Relaxed structures from a DFT study of an adlayer of SiH on Si-terminated TiSi(210) (axes b < c < a)

They can include metastable forms and reference structures, such as a clean host or a free molecule. Learned potentials proposed many of the starting structures, and made any amorphous part.

A slab (H16Si48Ti32), relaxed in rev-vdW-DF2 with the first 36 atoms held:
96
Lattice="10.9641 0 0 -4.5495 8.8918 0 0 0 25" pbc="T T F"
Si -0.157 1.901 6
Si 4.657 3.206 6
Si -2.432 6.347 6
Si 2.382 7.652 6
Ti 2.087 3.151 6.142
Ti 6.984 4.295 6.142
Ti -0.188 7.597 6.142
Ti 4.709 8.741 6.142
Ti 1.447 0.019 6.636
Ti 6.344 1.162 6.636
Ti -0.828 4.465 6.636
Ti 4.069 5.608 6.636
Si 3.774 1.107 6.778
Si 8.588 2.413 6.778
Si 1.499 5.553 6.778
Si 6.313 6.859 6.778
Si 8.401 0.67 8.426
Si 2.251 1.975 8.426
Si 6.126 5.116 8.426
Si -0.024 6.421 8.426
Ti -0.319 1.92 8.568
Ti 4.578 3.064 8.568
Ti -2.594 6.366 8.568
Ti 2.303 7.51 8.568
Ti 7.73 3.234 9.062
Ti 1.663 4.377 9.062
Ti 5.455 7.68 9.062
Ti -0.612 8.823 9.062
Si 6.182 1.181 9.204
Si -0.907 4.322 9.204
Si 3.907 5.627 9.204
Si -3.182 8.768 9.204
Si -0.155 0.744 10.852
Si 3.72 3.885 10.852
Si -2.43 5.19 10.852
Si 1.445 8.331 10.852
Ti 8.231 0.696 11.003
Ti 2.153 1.844 11.016
Ti 5.957 5.142 11.003
Ti -0.122 6.29 11.016
Ti -0.74 3.138 11.443
Ti -3.014 7.584 11.443
Ti 5.358 2.019 11.46
Ti 3.083 6.465 11.46
Si 7.648 3.123 11.604
Si 5.373 7.569 11.604
Si 1.498 4.432 11.726
Si -0.777 8.878 11.726
Si 1.319 2.619 13.33
Si 6.118 3.926 13.298
Si -0.956 7.066 13.33
Si 3.843 8.371 13.298
Ti 3.532 3.889 13.405
Ti 1.258 8.335 13.405
Ti -0.282 0.583 13.513
Ti -2.557 5.028 13.513
Ti 7.864 1.949 13.839
Ti 5.589 6.395 13.839
Si 5.217 1.895 14.036
Si -0.87 3.201 14.01
Si 2.943 6.34 14.036
Si -3.145 7.647 14.011
Ti 2.973 0.787 14.525
Ti 0.698 5.233 14.525
Si 6.863 0.369 15.527
Si 4.588 4.814 15.527
Si 2.473 3.206 15.627
Si 0.199 7.651 15.627
Si 9.533 1.526 15.771
Si 7.686 3.441 15.823
Si 7.258 5.972 15.77
Si 5.41 7.886 15.823
Si 1.032 1.24 16.073
Si -1.243 5.686 16.073
Si 0.181 3.522 16.353
Si -2.094 7.968 16.353
H 5.851 0.833 16.739
Si 4.365 1.565 16.721
H 3.576 5.279 16.739
Si 2.091 6.012 16.721
H 8.78 3.613 16.886
H 6.503 8.059 16.887
H 2.873 3.241 17.122
Si 5.688 3.479 17.064
H 0.601 7.684 17.122
Si 3.413 7.926 17.065
H 9.288 1.39 17.255
H 7.013 5.837 17.254
H 1.004 1.109 17.582
H -1.27 5.556 17.583
H 0.124 3.589 17.854
H -2.152 8.035 17.854
H 3.945 1.094 18.098
H 1.671 5.541 18.097
H 5.766 4.067 18.443
H 3.491 8.514 18.444
